Relaxed crystal structures

NaMoO3 (P63/mmc), relaxed in r2SCAN:
{"group": "P6_3/mmc", "cell": {"a": 5.587, "c": 9.387}, "sites": [["Na", "2a", 0, 0, 0], ["Na", "2c", "1/3", "2/3", 0.25], ["Mo", "4f", "1/3", "2/3", 0.6105], ["O", "6g", 0.5, 0, 0], ["O", "6h", 0.8203, 0.6406, 0.25]]}

Na4Mo3O10Cl2 (Fmm2), relaxed in r2SCAN:
{"group": "Fmm2", "cell": {"a": 37.954, "b": 5.49, "c": 5.498}, "sites": [["Mo", "4a", 0, 0, 0.04], ["Mo", "8d", 0.107, 0, 0.028], ["O", "8c", 0, 0.2491, 0.2464], ["O", "8d", 0.0477, 0, -0.0227], ["O", "16e", 0.0988, 0.2505, 0.2368], ["O", "8d", 0.1508, 0, -0.0018], ["Na", "8d", 0.0551, 0, 0.5314], ["Na", "8d", 0.2155, 0, -0.0192], ["Cl", "8d", 0.211, 0, 0.4812]]}

Na3MoO4Cl (P-43m), relaxed in r2SCAN:
{"group": "P-43m", "cell": {"a": 5.415}, "sites": [["Cl", "1a", 0, 0, 0], ["Mo", "1b", 0.5, 0.5, 0.5], ["Na", "3d", 0.5, 0, 0], ["O", "4e", 0.3113, 0.3113, 0.3113]]}

Na2(ClO4)Cl (P4/nmm), relaxed in r2SCAN:
{"group": "P4/nmm", "origin": 2, "cell": {"a": 7.418, "c": 4.665}, "sites": [["Na", "4d", 0, 0, 0], ["Cl", "2b", 0.75, 0.25, 0.5], ["O", "8i", 0.25, 0.5908, 0.32], ["Cl", "2c", 0.25, 0.25, 0.8441]]}
